Relaxed structures from a DFT study of interstitial H at the Si core of the basal 30° Shockley partial in SiC (P63mc)

They can include metastable forms and reference structures, such as a clean host or a free molecule. Learned potentials proposed many of the starting structures, and made any amorphous part.

The defect in the dipole's cell (C448HSi448, charge +3), relaxed in r2SCAN:
897
Lattice="19.1785 -20.1684 -0.681 18.2296 20.1684 0.7312 0 0 12.3107" pbc="T T T"
C 20.702 -0.313 0.026
Si 11.868 0.266 0.049
Si 17.145 0.313 0.04
Si 20.81 -2.203 0.145
C 15.398 -0.329 0.093
C 17.268 -17.956 0.176
Si 20.838 -17.332 0.187
C 20.887 -15.442 0.242
C 20.896 -5.354 0.248
Si 19.101 -4.731 0.234
C 19.052 -2.834 0.166
C 24.444 -2.794 0.205
Si 15.49 -2.218 0.198
Si 26.224 -2.175 0.243
C 15.552 -15.432 0.274
Si 19.118 -14.806 0.252
C 19.14 -12.912 0.286
C 24.501 -12.928 0.311
Si 15.589 -12.281 0.32
Si 20.927 -12.29 0.288
C 15.591 -10.401 0.323
C 20.931 -10.398 0.301
Si 17.37 -9.769 0.301
Si 22.713 -9.768 0.323
C 17.361 -7.878 0.286
C 22.705 -7.863 0.319
Si 15.581 -7.258 0.299
Si 20.916 -7.248 0.286
C 15.562 -5.374 0.274
Si 13.78 -4.753 0.313
Si 24.471 -4.708 0.287
C 13.743 -2.861 0.278
Si 10.249 -2.316 0.337
C 13.805 -12.9 0.359
C 10.256 -10.388 0.426
C 26.287 -10.406 0.382
Si 12.036 -9.768 0.374
Si 28.07 -9.777 0.447
C 12.032 -7.89 0.356
Si 10.252 -7.28 0.417
Si 26.282 -7.23 0.392
C 10.249 -5.412 0.421
C 26.278 -5.309 0.362
C 28.066 -7.858 0.471
Si 8.478 -4.781 0.495
Si 29.891 -4.711 0.529
C 8.486 -2.905 0.534
C 31.667 -5.346 0.583
C 29.921 -2.79 0.578
Si 4.998 -2.22 0.646
Si 8.666 0.248 0.59
C 3.218 -2.843 0.659
Si 31.744 -2.199 0.666
C 5.072 -0.327 0.744
C 31.833 -0.294 0.804
Si 3.325 0.313 0.77
Si 35.422 0.324 0.817
Si 30.119 0.385 0.878
C 3.424 2.203 0.867
Si 7.05 2.786 0.934
Si 33.75 2.854 0.945
C 8.847 2.114 0.988
C 30.2 2.255 1.007
C 7.09 4.684 0.993
Si 5.304 5.336 0.96
Si 7.112 7.854 1.038
Si 28.491 2.969 1.149
Si 10.698 5.294 1.121
Si 32.026 5.387 1.061
C 10.69 7.21 1.121
C 28.478 4.811 1.16
Si 26.702 5.435 1.249
C 26.707 7.3 1.236
Si 12.472 7.849 1.204
Si 28.485 7.916 1.172
C 12.464 9.753 1.212
Si 24.923 10.407 1.229
C 24.927 12.283 1.223
Si 12.472 12.917 1.24
C 24.981 2.262 1.334
C 12.498 4.683 1.259
C 23.177 4.759 1.333
Si 16.074 5.351 1.331
C 16.052 7.247 1.284
C 21.382 7.269 1.313
Si 17.825 7.879 1.306
Si 23.148 7.906 1.289
C 17.817 9.767 1.291
C 23.148 9.78 1.267
Si 14.247 10.387 1.258
Si 19.594 10.402 1.292
C 14.251 12.293 1.276
C 19.602 12.295 1.297
Si 17.827 12.915 1.304
Si 23.157 12.913 1.269
C 17.85 14.806 1.331
C 23.173 14.794 1.298
Si 16.082 15.436 1.327
Si 21.41 15.433 1.332
C 14.342 2.19 1.427
C 19.708 2.217 1.442
Si 12.523 2.785 1.356
Si 17.912 2.84 1.436
Si 23.199 2.881 1.388
C 17.866 4.727 1.364
Si 21.393 5.382 1.351
C 16.127 17.335 1.382
Si 17.924 17.963 1.404
C 23.333 -0.298 1.541
Si 25.034 0.377 1.481
C 17.995 19.859 1.48
C 18.063 -0.322 1.587
Si 14.452 0.299 1.606
Si 19.802 0.323 1.552
C 19.929 -17.959 1.71
Si 18.172 -17.326 1.726
C 16.395 -2.845 1.737
C 21.728 -2.824 1.705
Si 18.147 -2.211 1.694
Si 23.489 -2.191 1.705
C 12.665 -0.351 1.697
C 18.214 -15.439 1.784
Si 16.452 -14.799 1.814
Si 21.795 -14.815 1.791
C 16.47 -12.911 1.849
C 21.818 -12.916 1.824
Si 18.254 -12.287 1.83
Si 23.607 -12.298 1.848
C 18.259 -10.4 1.838
Si 20.038 -9.769 1.837
C 14.694 -7.879 1.847
C 20.03 -7.871 1.827
Si 18.246 -7.253 1.818
C 18.225 -5.364 1.785
C 23.58 -5.338 1.824
Si 16.439 -4.738 1.796
Si 21.776 -4.725 1.782
C 27.19 -2.744 1.834
Si 12.828 -2.232 1.81
Si 12.926 -12.267 1.909
C 12.926 -10.396 1.904
C 23.608 -10.398 1.868
Si 14.703 -9.766 1.865
Si 25.392 -9.769 1.913
C 25.386 -7.852 1.921
Si 12.912 -7.261 1.883
Si 23.594 -7.241 1.862
C 12.894 -5.378 1.868
Si 11.113 -4.755 1.944
Si 27.184 -4.685 1.909
Si 9.363 -9.768 1.975
C 9.361 -7.897 1.962
Si 7.588 -7.271 2.022
Si 28.966 -7.237 2.027
C 7.597 -5.398 2.044
C 28.973 -5.319 2.039
C 11.067 -2.83 1.951
Si 5.838 -4.747 2.102
Si 32.583 -4.728 2.144
Si 7.665 -2.257 2.115
Si 29.014 -2.182 2.113
C 5.875 -2.855 2.159
C 32.626 -2.823 2.2
Si 2.348 -2.208 2.208
Si 34.434 -2.204 2.246
C 7.825 -0.366 2.193
C 2.415 -0.313 2.285
C 34.511 -0.305 2.338
Si 0.666 0.32 2.304
Si 6.025 0.287 2.273
C 29.14 -0.266 2.357
Si 32.768 0.338 2.365
C 6.124 2.174 2.441
Si 4.345 2.819 2.424
C 32.844 2.222 2.475
Si 31.11 2.881 2.548
C 4.394 4.713 2.482
Si 9.78 2.726 2.618
C 9.791 4.645 2.623
C 31.124 4.756 2.604
Si 8.001 5.306 2.556
C 8.008 7.22 2.582
Si 9.793 7.844 2.65
C 27.586 2.372 2.686
Si 29.374 5.429 2.686
C 29.373 7.295 2.7
C 9.787 9.754 2.676
Si 11.569 10.386 2.741
Si 27.559 0.553 2.756
Si 25.82 2.948 2.836
C 25.819 4.801 2.807
Si 13.394 5.328 2.8
C 13.375 7.231 2.759
C 24.04 7.288 2.826
Si 15.153 7.865 2.81
Si 20.489 7.89 2.85
Si 25.812 7.915 2.781
C 15.143 9.76 2.804
C 20.485 9.773 2.83
C 25.814 9.781 2.76
Si 16.924 10.395 2.827
Si 22.259 10.408 2.811
C 11.568 12.3 2.765
C 16.93 12.293 2.838
C 22.266 12.293 2.81
Si 15.153 12.913 2.824
Si 20.494 12.918 2.837
C 11.607 2.136 2.898
C 15.192 4.714 2.87
C 20.528 4.738 2.903
Si 18.74 5.365 2.896
Si 24.041 5.413 2.854
C 18.721 7.257 2.853
C 15.175 14.809 2.851
C 20.515 14.803 2.865
Si 18.749 15.436 2.88
C 18.791 17.331 2.934
C 25.945 -0.283 2.993
C 17.04 2.206 2.985
C 22.36 2.231 2.951
Si 15.237 2.825 2.955
Si 20.568 2.853 2.968
C 15.407 -0.334 3.139
C 20.709 -0.313 3.115
Si 17.149 0.312 3.1
Si 22.443 0.339 3.072
C 19.053 -2.834 3.248
Si 20.811 -2.204 3.227
C 17.268 -17.956 3.253
Si 20.839 -17.332 3.262
C 20.887 -15.442 3.319
Si 19.117 -14.807 3.329
C 15.563 -5.374 3.349
C 20.896 -5.354 3.328
Si 19.101 -4.731 3.314
C 13.744 -2.866 3.335
C 24.432 -2.802 3.278
Si 15.491 -2.221 3.263
Si 26.203 -2.16 3.294
Si 11.792 0.255 3.298
C 15.551 -15.432 3.351
C 13.805 -12.9 3.437
C 19.14 -12.913 3.363
C 24.499 -12.925 3.388
Si 15.588 -12.281 3.396
Si 20.927 -12.291 3.365
C 15.591 -10.401 3.397
C 20.931 -10.398 3.379
Si 17.37 -9.769 3.378
Si 22.713 -9.768 3.401
C 12.032 -7.891 3.433
C 17.362 -7.878 3.362
C 22.705 -7.863 3.398
Si 15.582 -7.258 3.377
Si 20.916 -7.248 3.365
C 26.278 -5.305 3.44
Si 13.782 -4.755 3.386
Si 24.468 -4.709 3.364
C 10.256 -10.389 3.505
C 26.287 -10.406 3.46
Si 12.037 -9.768 3.45
Si 28.07 -9.777 3.525
C 28.066 -7.857 3.548
Si 10.252 -7.282 3.485
Si 26.283 -7.226 3.47
C 10.247 -5.414 3.492
Si 8.475 -4.787 3.583
Si 29.895 -4.708 3.607
C 8.474 -2.915 3.644
Si 10.229 -2.314 3.598
C 31.669 -5.347 3.661
C 3.218 -2.843 3.73
C 29.93 -2.79 3.655
Si 4.999 -2.22 3.715
Si 31.753 -2.198 3.744
C 5.08 -0.326 3.787
Si 3.329 0.312 3.826
Si 8.594 0.263 3.839
C 31.855 -0.295 3.881
Si 35.423 0.324 3.895
C 3.426 2.202 3.941
Si 30.141 0.37 3.962
Si 7.036 2.801 4.019
Si 33.75 2.853 4.021
Si 5.3 5.341 4.038
C 8.812 2.138 4.084
C 30.201 2.248 4.085
C 7.082 4.694 4.072
Si 32.025 5.387 4.137
Si 7.111 7.854 4.115
C 10.219 -0.506 4.16
Si 28.493 2.969 4.219
C 28.481 4.813 4.24
Si 10.699 5.294 4.195
C 10.691 7.21 4.197
H 27.558 0.512 4.255
C 12.504 4.688 4.33
Si 26.704 5.432 4.325
C 26.707 7.299 4.313
Si 12.472 7.849 4.281
Si 28.485 7.915 4.251
C 12.464 9.753 4.29
C 23.149 9.78 4.345
Si 14.248 10.387 4.336
Si 24.924 10.407 4.306
C 24.928 12.284 4.299
Si 12.473 12.917 4.317
Si 23.157 12.914 4.344
C 25.009 2.262 4.414
Si 12.536 2.796 4.427
C 17.865 4.726 4.443
C 23.183 4.756 4.411
Si 16.073 5.349 4.409
Si 21.397 5.38 4.429
C 16.052 7.246 4.362
C 21.384 7.267 4.391
Si 17.825 7.878 4.384
Si 23.149 7.906 4.367
C 17.817 9.767 4.369
Si 19.594 10.402 4.37
C 14.251 12.292 4.353
C 19.602 12.294 4.375
Si 17.827 12.915 4.382
C 17.85 14.806 4.409
C 23.173 14.794 4.371
Si 16.082 15.436 4.405
Si 21.41 15.433 4.407
Si 25.078 0.38 4.544
C 14.359 2.192 4.5
C 19.707 2.216 4.521
Si 17.911 2.837 4.515
Si 23.214 2.877 4.467
C 16.127 17.335 4.46
Si 17.924 17.963 4.482
C 23.371 -0.297 4.64
Si 19.798 0.322 4.634
C 17.996 19.859 4.56
C 18.049 -0.32 4.669
Si 14.537 0.298 4.669
C 19.932 -17.96 4.787
Si 18.174 -17.327 4.803
C 16.385 -2.841 4.816
C 21.735 -2.822 4.785
Si 18.142 -2.209 4.773
Si 23.499 -2.192 4.785
C 12.849 -0.366 4.755
C 18.215 -15.439 4.861
Si 16.452 -14.799 4.891
Si 21.791 -14.812 4.869
C 16.469 -12.91 4.927
C 21.816 -12.914 4.902
Si 18.254 -12.287 4.907
Si 23.606 -12.298 4.926
C 18.258 -10.4 4.916
C 23.609 -10.398 4.946
Si 14.708 -9.772 4.943
Si 20.038 -9.769 4.915
C 14.705 -7.892 4.925
C 20.029 -7.871 4.905
Si 18.244 -7.252 4.896
Si 23.595 -7.24 4.941
C 12.928 -5.417 4.946
C 18.222 -5.363 4.863
C 23.581 -5.337 4.903
Si 16.434 -4.736 4.874
Si 21.779 -4.723 4.86
C 27.201 -2.716 4.906
Si 12.873 -2.259 4.884
Si 12.926 -12.266 4.988
C 12.927 -10.395 4.982
Si 25.392 -9.769 4.99
C 9.364 -7.889 5.04
C 25.386 -7.852 4.998
Si 12.929 -7.282 4.961
Si 11.153 -4.835 5.018
Si 27.189 -4.672 4.982
C 11.168 -3.007 5.021
Si 9.364 -9.764 5.053
Si 7.587 -7.272 5.101
Si 28.966 -7.236 5.103
C 7.589 -5.403 5.124
C 28.974 -5.317 5.116
Si 5.828 -4.753 5.181
Si 32.584 -4.729 5.222
C 5.842 -2.868 5.239
Si 7.601 -2.249 5.197
Si 29.047 -2.177 5.201
C 32.628 -2.825 5.28
Si 2.355 -2.208 5.285
Si 34.436 -2.204 5.325
C 7.614 -0.357 5.293
C 2.434 -0.313 5.361
C 34.518 -0.307 5.418
Si 0.676 0.318 5.38
Si 5.928 0.303 5.364
Si 32.778 0.334 5.446
C 29.274 -0.285 5.506
C 6.1 2.188 5.521
Si 4.334 2.831 5.504
C 32.848 2.221 5.553
Si 31.115 2.88 5.624
C 4.387 4.72 5.56
Si 8.003 5.307 5.633
Si 27.668 0.55 5.742
Si 9.799 2.739 5.686
C 9.797 4.652 5.7
C 31.125 4.755 5.682
C 8.008 7.22 5.66
Si 9.793 7.843 5.728
C 27.623 2.369 5.807
Si 29.376 5.429 5.765
C 13.374 7.229 5.837
C 29.374 7.295 5.779
C 9.787 9.753 5.753
C 25.815 9.782 5.838
Si 11.569 10.387 5.819
C 11.569 12.3 5.842
C 10.243 -0.514 5.9
Si 25.842 2.939 5.922
C 25.828 4.795 5.887
Si 13.392 5.325 5.881
Si 24.047 5.409 5.932
C 18.721 7.257 5.93
C 24.043 7.285 5.904
Si 15.152 7.864 5.888
Si 20.49 7.89 5.927
Si 25.814 7.915 5.858
C 15.143 9.759 5.881
C 20.485 9.773 5.908
Si 16.924 10.394 5.905
Si 22.259 10.409 5.888
C 16.93 12.292 5.915
C 22.267 12.294 5.888
Si 15.153 12.912 5.901
Si 20.495 12.918 5.914
C 15.176 14.808 5.929
C 20.517 14.804 5.943
C 11.638 2.154 5.957
C 22.365 2.231 6.027
Si 15.233 2.824 6.036
Si 20.571 2.853 6.044
C 15.19 4.713 5.951
C 20.529 4.737 5.98
Si 18.741 5.364 5.973
Si 18.751 15.437 5.957
C 18.795 17.332 6.012
C 17.038 2.207 6.066
C 15.399 -0.329 6.25
C 20.72 -0.311 6.193
C 26.075 -0.253 6.166
Si 11.868 0.266 6.204
Si 17.146 0.313 6.198
Si 22.456 0.342 6.153
C 17.27 -17.957 6.332
Si 20.837 -17.332 6.341
C 19.056 -2.833 6.323
Si 20.815 -2.203 6.304
C 15.553 -15.432 6.43
C 20.886 -15.442 6.397
Si 19.117 -14.807 6.407
C 19.14 -12.913 6.441
Si 20.927 -12.29 6.443
C 17.361 -7.877 6.441
Si 20.916 -7.247 6.442
C 15.562 -5.374 6.43
C 20.897 -5.353 6.405
Si 19.102 -4.73 6.39
Si 24.475 -4.704 6.439
C 13.743 -2.861 6.434
C 24.451 -2.79 6.356
Si 15.491 -2.218 6.354
Si 26.234 -2.16 6.39
C 13.805 -12.9 6.515
C 24.501 -12.928 6.466
Si 15.589 -12.281 6.475
C 15.592 -10.401 6.478
C 20.931 -10.398 6.457
C 26.287 -10.406 6.537
Si 12.037 -9.768 6.53
Si 17.37 -9.769 6.456
Si 22.713 -9.768 6.479
C 12.032 -7.89 6.512
C 22.705 -7.863 6.475
Si 15.581 -7.258 6.455
Si 26.284 -7.226 6.545
C 26.282 -5.303 6.514
Si 13.781 -4.753 6.469
Si 10.249 -2.316 6.492
C 10.256 -10.389 6.583
Si 28.07 -9.777 6.602
C 28.067 -7.857 6.625
Si 10.252 -7.28 6.572
C 10.249 -5.412 6.577
Si 8.478 -4.781 6.65
C 31.672 -5.352 6.739
Si 29.897 -4.718 6.686
C 8.486 -2.905 6.689
C 29.938 -2.811 6.741
Si 8.666 0.248 6.745
C 3.217 -2.843 6.814
Si 4.998 -2.22 6.801
Si 31.761 -2.202 6.827
C 5.071 -0.327 6.899
Si 3.324 0.313 6.925
C 31.888 -0.301 6.979
Si 35.427 0.322 6.974
Si 30.183 0.364 7.024
C 3.423 2.202 7.022
C 8.847 2.115 7.143
Si 7.05 2.786 7.09
Si 33.753 2.853 7.099
C 7.089 4.684 7.148
Si 5.304 5.336 7.115
C 30.224 2.246 7.171
Si 32.027 5.387 7.215
Si 7.112 7.854 7.193
Si 28.519 2.969 7.301
C 28.487 4.811 7.327
Si 10.697 5.294 7.276
C 10.69 7.21 7.277
Si 28.486 7.915 7.329
C 12.498 4.684 7.414
Si 26.709 5.431 7.403
C 16.052 7.247 7.439
C 26.709 7.297 7.392
Si 12.472 7.849 7.359
Si 23.149 7.905 7.444
C 12.464 9.753 7.367
C 17.817 9.767 7.446
C 23.149 9.779 7.423
Si 14.248 10.386 7.413
Si 19.594 10.402 7.447
Si 24.924 10.406 7.384
C 14.253 12.291 7.431
C 24.927 12.283 7.378
Si 12.474 12.914 7.395
Si 23.157 12.913 7.424
C 25.001 2.271 7.493
Si 12.523 2.785 7.511
Si 23.209 2.882 7.545
C 17.866 4.727 7.519
C 23.182 4.758 7.488
Si 16.074 5.351 7.486
Si 21.396 5.381 7.506
C 21.383 7.268 7.469
Si 17.825 7.878 7.461
C 19.602 12.294 7.452
Si 17.827 12.915 7.459
C 17.851 14.806 7.487
C 23.173 14.794 7.453
Si 16.083 15.435 7.483
Si 21.409 15.433 7.487
C 16.128 17.334 7.538
Si 25.096 0.401 7.635
C 14.341 2.19 7.582
C 19.71 2.217 7.597
Si 17.913 2.84 7.591
Si 17.925 17.963 7.56
C 17.999 19.859 7.637
C 18.067 -0.32 7.744
C 23.39 -0.294 7.722
Si 19.808 0.324 7.71
Si 14.451 0.299 7.761
C 19.93 -17.959 7.866
Si 18.173 -17.326 7.882
C 18.215 -15.439 7.94
Si 21.794 -14.816 7.946
C 18.226 -5.363 7.94
Si 21.78 -4.721 7.937
C 16.397 -2.845 7.893
C 21.741 -2.818 7.862
Si 18.149 -2.21 7.85
Si 23.508 -2.191 7.863
C 12.664 -0.351 7.852
Si 16.453 -14.799 7.97
C 16.47 -12.911 8.005
C 21.818 -12.916 7.98
Si 18.255 -12.287 7.985
Si 23.607 -12.298 8.003
C 18.259 -10.4 7.993
C 23.609 -10.398 8.023
Si 14.703 -9.766 8.02
Si 20.039 -9.768 7.993
C 14.694 -7.879 8.003
C 20.03 -7.871 7.982
Si 12.912 -7.261 8.039
Si 18.246 -7.252 7.974
Si 23.596 -7.238 8.017
C 12.894 -5.378 8.023
C 23.584 -5.334 7.979
Si 16.439 -4.738 7.951
C 27.197 -2.738 7.992
Si 12.828 -2.232 7.965
Si 12.927 -12.266 8.066
C 12.926 -10.396 8.06
Si 9.363 -9.767 8.13
Si 25.393 -9.769 8.067
C 9.361 -7.897 8.117
C 25.387 -7.851 8.074
Si 11.113 -4.755 8.099
Si 27.187 -4.685 8.062
C 11.067 -2.83 8.106
Si 7.588 -7.271 8.177
Si 28.966 -7.24 8.182
C 7.597 -5.399 8.199
C 28.973 -5.325 8.195
Si 5.838 -4.747 8.258
Si 32.585 -4.732 8.301
C 5.874 -2.855 8.315
Si 7.665 -2.257 8.27
Si 29.026 -2.194 8.26
C 7.825 -0.366 8.348
C 32.632 -2.829 8.362
Si 2.348 -2.208 8.364
Si 34.439 -2.205 8.405
C 2.416 -0.313 8.441
Si 6.025 0.287 8.428
C 29.172 -0.276 8.49
C 34.526 -0.308 8.504
Si 0.668 0.319 8.461
Si 32.789 0.334 8.526
C 6.124 2.174 8.596
C 32.856 2.221 8.636
Si 4.345 2.819 8.579
C 4.394 4.712 8.638
Si 31.125 2.883 8.7
Si 8.001 5.306 8.711
C 8.008 7.22 8.737
Si 9.78 2.726 8.774
C 9.791 4.645 8.779
C 31.129 4.757 8.762
Si 29.379 5.43 8.844
Si 9.792 7.844 8.805
C 9.786 9.753 8.831
Si 27.622 0.545 8.856
C 27.603 2.34 8.859
C 13.375 7.231 8.914
C 29.375 7.295 8.859
Si 25.814 7.914 8.936
C 25.815 9.78 8.915
Si 11.569 10.385 8.896
C 11.569 12.298 8.92
Si 25.825 2.946 9.002
C 15.191 4.714 9.025
C 25.827 4.797 8.965
Si 13.394 5.328 8.955
Si 24.044 5.411 9.01
C 18.721 7.257 9.008
C 24.043 7.286 8.982
Si 15.153 7.865 8.965
Si 20.489 7.891 9.005
C 15.143 9.76 8.959
C 20.485 9.773 8.985
Si 16.924 10.394 8.982
Si 22.259 10.408 8.966
C 16.931 12.292 8.993
C 22.266 12.293 8.965
Si 15.154 12.911 8.979
Si 20.494 12.917 8.992
C 15.177 14.807 9.007
C 20.515 14.803 9.02
Si 18.749 15.436 9.036
C 11.607 2.136 9.053
C 17.039 2.207 9.138
C 22.362 2.232 9.104
Si 15.236 2.825 9.11
Si 20.568 2.853 9.122
C 20.528 4.738 9.057
Si 18.74 5.365 9.051
C 18.791 17.331 9.09
Si 22.458 0.343 9.232
C 15.406 -0.333 9.293
C 20.72 -0.311 9.27
C 26.068 -0.262 9.265
Si 17.147 0.312 9.253
C 17.271 -17.957 9.412
Si 20.839 -17.332 9.418
C 19.057 -2.832 9.403
C 24.45 -2.793 9.437
Si 15.49 -2.221 9.418
Si 20.817 -2.202 9.381
C 15.554 -15.432 9.509
C 20.887 -15.442 9.475
Si 19.118 -14.807 9.484
C 19.14 -12.913 9.519
C 24.499 -12.925 9.544
Si 20.927 -12.29 9.52
C 20.931 -10.398 9.534
Si 17.37 -9.769 9.533
C 17.362 -7.878 9.517
Si 15.582 -7.258 9.532
Si 20.916 -7.247 9.52
C 15.563 -5.374 9.504
C 20.898 -5.352 9.482
Si 13.781 -4.755 9.541
Si 19.102 -4.729 9.469
Si 24.474 -4.707 9.518
C 13.743 -2.866 9.49
Si 26.232 -2.177 9.475
Si 11.792 0.256 9.453
C 13.806 -12.9 9.593
Si 15.59 -12.281 9.552
C 15.592 -10.401 9.553
C 26.287 -10.406 9.615
Si 12.037 -9.768 9.606
Si 22.713 -9.768 9.556
C 12.032 -7.89 9.589
C 22.705 -7.862 9.552
Si 10.252 -7.281 9.641
Si 26.283 -7.229 9.624
C 10.247 -5.414 9.647
C 26.28 -5.308 9.594
C 10.256 -10.388 9.661
Si 28.07 -9.778 9.68
C 28.066 -7.859 9.704
Si 8.475 -4.787 9.739
C 31.669 -5.349 9.817
Si 29.893 -4.715 9.761
C 8.474 -2.915 9.8
C 29.926 -2.796 9.81
Si 10.229 -2.314 9.753
C 3.218 -2.843 9.886
Si 5 -2.22 9.87
Si 31.75 -2.202 9.899
C 5.08 -0.326 9.942
C 31.846 -0.297 10.036
Si 3.329 0.312 9.982
Si 8.593 0.263 9.994
Si 35.427 0.323 10.056
Si 30.138 0.385 10.092
C 3.427 2.202 10.096
C 8.812 2.138 10.239
C 30.211 2.252 10.24
Si 7.036 2.801 10.175
Si 33.754 2.854 10.18
C 7.082 4.694 10.227
Si 5.3 5.341 10.193
C 10.219 -0.506 10.316
Si 10.699 5.294 10.35
Si 32.029 5.388 10.294
Si 7.111 7.854 10.271
Si 28.506 2.959 10.379
C 28.479 4.803 10.397
C 10.69 7.21 10.353
Si 12.472 7.849 10.436
Si 28.486 7.917 10.406
C 12.464 9.752 10.445
C 12.504 4.688 10.485
Si 26.704 5.432 10.483
C 16.051 7.246 10.517
C 21.383 7.269 10.547
C 26.708 7.298 10.47
Si 17.824 7.878 10.539
Si 23.149 7.906 10.522
C 17.817 9.767 10.524
C 23.148 9.779 10.5
Si 14.248 10.387 10.491
Si 19.594 10.402 10.525
Si 24.924 10.407 10.461
C 14.251 12.292 10.508
C 19.602 12.294 10.53
C 24.928 12.284 10.455
Si 12.472 12.915 10.473
Si 17.827 12.915 10.537
Si 23.157 12.914 10.499
C 23.173 14.794 10.526
C 24.995 2.271 10.571
Si 12.536 2.796 10.583
Si 23.202 2.883 10.623
C 17.864 4.726 10.597
C 23.18 4.759 10.566
Si 16.072 5.349 10.564
Si 21.394 5.383 10.584
C 17.851 14.806 10.565
Si 16.083 15.435 10.561
Si 21.41 15.433 10.563
C 16.129 17.333 10.619
Si 17.925 17.963 10.64
Si 25.083 0.402 10.729
C 14.359 2.192 10.655
C 19.704 2.216 10.674
Si 17.909 2.838 10.669
C 17.999 19.859 10.72
C 18.045 -0.32 10.819
C 23.38 -0.295 10.798
Si 14.537 0.298 10.823
Si 19.793 0.322 10.784
C 19.934 -17.96 10.943
C 21.739 -2.82 10.94
Si 18.141 -2.209 10.927
Si 23.504 -2.192 10.942
C 12.848 -0.366 10.909
Si 18.175 -17.326 10.96
C 18.216 -15.439 11.018
Si 16.454 -14.799 11.048
Si 21.791 -14.812 11.025
C 18.222 -5.363 11.017
Si 16.434 -4.736 11.029
Si 21.78 -4.723 11.015
C 16.385 -2.842 10.97
Si 12.873 -2.259 11.039
C 16.47 -12.91 11.082
C 21.816 -12.914 11.058
Si 12.926 -12.266 11.143
Si 18.255 -12.287 11.063
Si 23.606 -12.298 11.081
C 12.927 -10.395 11.138
C 18.258 -10.4 11.071
C 23.608 -10.398 11.101
Si 14.708 -9.772 11.098
Si 20.038 -9.769 11.07
Si 25.392 -9.77 11.145
C 14.705 -7.892 11.08
C 20.029 -7.871 11.059
Si 12.929 -7.282 11.116
Si 18.244 -7.252 11.051
Si 23.595 -7.24 11.095
C 12.927 -5.417 11.101
C 23.583 -5.335 11.057
Si 27.184 -4.688 11.142
C 27.191 -2.743 11.072
Si 9.364 -9.763 11.208
C 9.364 -7.888 11.195
C 25.386 -7.853 11.153
Si 11.153 -4.835 11.173
C 11.168 -3.007 11.176
Si 7.587 -7.272 11.256
Si 28.966 -7.239 11.259
C 7.589 -5.403 11.279
C 28.972 -5.321 11.272
Si 5.828 -4.753 11.336
Si 29.017 -2.193 11.339
Si 32.582 -4.729 11.377
C 5.842 -2.868 11.394
C 32.624 -2.823 11.436
Si 2.356 -2.208 11.441
Si 7.601 -2.249 11.352
C 7.614 -0.357 11.448
Si 34.433 -2.205 11.481
C 2.436 -0.313 11.517
Si 0.678 0.318 11.538
Si 5.928 0.303 11.519
C 29.15 -0.272 11.563
C 34.507 -0.306 11.575
Si 32.764 0.337 11.6
C 6.1 2.188 11.676
C 32.845 2.222 11.71
Si 4.335 2.831 11.659
C 4.387 4.72 11.716
Si 9.799 2.739 11.841
Si 31.115 2.883 11.782
C 31.125 4.757 11.837
Si 8.003 5.307 11.788
C 8.008 7.22 11.815
C 27.592 2.341 11.936
C 9.797 4.652 11.856
Si 29.375 5.428 11.92
C 29.374 7.294 11.933
Si 9.793 7.843 11.883
C 9.787 9.753 11.909
Si 27.601 0.546 11.956
C 25.823 4.797 12.044
Si 13.392 5.325 12.036
C 13.374 7.229 11.993
Si 15.152 7.865 12.044
Si 25.813 7.916 12.014
C 15.142 9.759 12.037
C 25.815 9.783 11.993
Si 11.569 10.386 11.974
Si 22.259 10.409 12.043
C 11.568 12.299 11.998
C 22.267 12.295 12.043
C 10.244 -0.514 12.055
C 11.638 2.154 12.113
Si 25.815 2.945 12.085
C 15.19 4.713 12.107
C 20.526 4.739 12.134
Si 18.739 5.365 12.128
Si 24.041 5.412 12.089
C 18.72 7.257 12.085
C 24.042 7.287 12.059
Si 20.488 7.891 12.082
C 20.485 9.774 12.063
Si 16.924 10.394 12.06
C 16.93 12.292 12.071
Si 15.152 12.912 12.057
Si 20.495 12.918 12.069
C 15.175 14.809 12.084
C 20.517 14.804 12.098
Si 18.751 15.436 12.113
C 17.037 2.207 12.221
C 22.354 2.232 12.18
Si 15.233 2.824 12.191
Si 20.564 2.854 12.198
C 18.796 17.332 12.168
C 26.046 -0.265 12.332
Si 22.433 0.341 12.302
